Relaxed crystal structures

Ba2Ge (Fm-3m), relaxed in PBE:
{"group": "Fm-3m", "cell": {"a": 8.029}, "sites": [["Ba", "8c", 0.25, 0.25, 0.25], ["Ge", "4a", 0, 0, 0]]}

Ba2Ge (P42/mnm), relaxed in PBE:
{"group": "P4_2/mnm", "cell": {"a": 7.555, "c": 5.392}, "sites": [["Ge", "2a", 0, 0, 0], ["Ba", "4f", 0.3117, 0.3117, 0]]}

Ca2Ge (Fm-3m), relaxed in PBE:
{"group": "Fm-3m", "cell": {"a": 7.206}, "sites": [["Ca", "8c", 0.25, 0.25, 0.25], ["Ge", "4a", 0, 0, 0]]}
